Relaxed crystal structures

Al11S16 (P-4m2), relaxed in r2SCAN:
{"group": "P-4m2", "cell": {"a": 7.036, "c": 9.967}, "sites": [["Al", "1a", 0, 0, 0], ["Al", "2g", 0, 0.5, 0.2546], ["Al", "4j", 0.2713, 0, 0.3753], ["Al", "4k", 0.2506, 0.5, 0.8644], ["S", "4j", 0.2313, 0, 0.6182], ["S", "4j", 0.2626, 0, 0.1288], ["S", "4k", 0.2397, 0.5, 0.6334], ["S", "4k", 0.2628, 0.5, 0.1157]]}

In11Se16 (P-4m2), relaxed in r2SCAN:
{"group": "P-4m2", "cell": {"a": 8.075, "c": 11.423}, "sites": [["In", "1a", 0, 0, 0], ["In", "2g", 0, 0.5, 0.2555], ["In", "4j", 0.2711, 0, 0.3779], ["In", "4k", 0.2527, 0.5, 0.865], ["Se", "4j", 0.2256, 0, 0.6182], ["Se", "4j", 0.2643, 0, 0.1312], ["Se", "4k", 0.243, 0.5, 0.6316], ["Se", "4k", 0.2638, 0.5, 0.1124]]}

Ga11S16 (P-4m2), relaxed in r2SCAN:
{"group": "P-4m2", "cell": {"a": 7.148, "c": 10.179}, "sites": [["Ga", "1a", 0, 0, 0], ["Ga", "2g", 0, 0.5, 0.2552], ["Ga", "4j", 0.2726, 0, 0.3773], ["Ga", "4k", 0.2516, 0.5, 0.8636], ["S", "4j", 0.2322, 0, 0.6178], ["S", "4j", 0.2607, 0, 0.1298], ["S", "4k", 0.2411, 0.5, 0.6333], ["S", "4k", 0.2616, 0.5, 0.1155]]}

Ga11Se16 (P-4m2), relaxed in r2SCAN:
{"group": "P-4m2", "cell": {"a": 7.552, "c": 10.753}, "sites": [["Ga", "1a", 0, 0, 0], ["Ga", "2g", 0, 0.5, 0.2559], ["Ga", "4j", 0.2752, 0, 0.3779], ["Ga", "4k", 0.2522, 0.5, 0.8629], ["Se", "4j", 0.2304, 0, 0.6175], ["Se", "4j", 0.2614, 0, 0.1309], ["Se", "4k", 0.244, 0.5, 0.6317], ["Se", "4k", 0.2628, 0.5, 0.1153]]}

Al11Se16 (P-4m2), relaxed in r2SCAN:
{"group": "P-4m2", "cell": {"a": 7.451, "c": 10.557}, "sites": [["Al", "1a", 0, 0, 0], ["Al", "2g", 0, 0.5, 0.2553], ["Al", "4j", 0.2735, 0, 0.3754], ["Al", "4k", 0.2507, 0.5, 0.8638], ["Se", "4j", 0.2305, 0, 0.6179], ["Se", "4j", 0.2628, 0, 0.1296], ["Se", "4k", 0.2431, 0.5, 0.6314], ["Se", "4k", 0.2629, 0.5, 0.1156]]}
